Relaxed structures: Ta(110) on CaO(001) (rock salt structure)

The metal film is strained to fit the substrate, and the learned potential PET-MAD placed it. DFT then relaxed the substrate's upper half and the film's two nearest planes, with the rest of the film rigid.

The substrate's slab alone (16 Ca and 16 O atoms), relaxed in r2SCAN+rVV10:
32
Lattice="3.3798 3.3798 0 -6.7596 6.7596 0 0 0 28.0809" pbc="T T F"
Ca -1.69 1.689 5.5
Ca 1.69 1.689 5.5
O 0 3.379 5.522
O 3.38 3.379 5.522
Ca -5.07 5.069 5.5
Ca -1.69 5.069 5.5
O -3.38 6.759 5.522
O 0 6.759 5.522
Ca 0 0 7.859
O -1.69 1.69 7.859
O 1.69 1.69 7.859
Ca -3.38 3.38 7.859
Ca 0 3.38 7.859
O -5.07 5.07 7.859
O -1.69 5.07 7.859
Ca -3.38 6.76 7.859
O 0 0 10.268
Ca -1.69 1.69 10.257
Ca 1.69 1.69 10.257
O -3.38 3.38 10.268
O 0 3.38 10.268
Ca -5.07 5.07 10.257
Ca -1.69 5.07 10.257
O -3.38 6.759 10.268
Ca 0 0 12.62
O -1.69 1.69 12.596
O 1.69 1.69 12.596
Ca -3.38 3.38 12.62
Ca 0 3.38 12.62
O -5.07 5.069 12.596
O -1.69 5.069 12.596
Ca -3.38 6.759 12.62

The strained film alone (24 Ta atoms), relaxed in r2SCAN+rVV10:
24
Lattice="3.3798 3.3798 0 -6.7596 6.7596 0 0 0 28.0809" pbc="T T F"
Ta -0.444 3.803 14.983
Ta 2.372 4.366 14.983
Ta -2.697 6.056 14.983
Ta 0.119 6.619 14.983
Ta -4.95 8.309 14.983
Ta -2.134 8.872 14.983
Ta 0.682 2.676 17.231
Ta -1.571 4.93 17.231
Ta 1.245 5.493 17.231
Ta -3.824 7.183 17.231
Ta -1.008 7.746 17.231
Ta -3.261 9.999 17.231
Ta -0.443 3.804 19.56
Ta 2.373 4.367 19.56
Ta -2.696 6.057 19.56
Ta 0.12 6.621 19.56
Ta -4.949 8.311 19.56
Ta -2.133 8.874 19.56
Ta 0.683 2.678 21.89
Ta -1.57 4.931 21.89
Ta 1.247 5.494 21.89
Ta -3.823 7.184 21.89
Ta -1.007 7.747 21.89
Ta -3.26 10 21.89
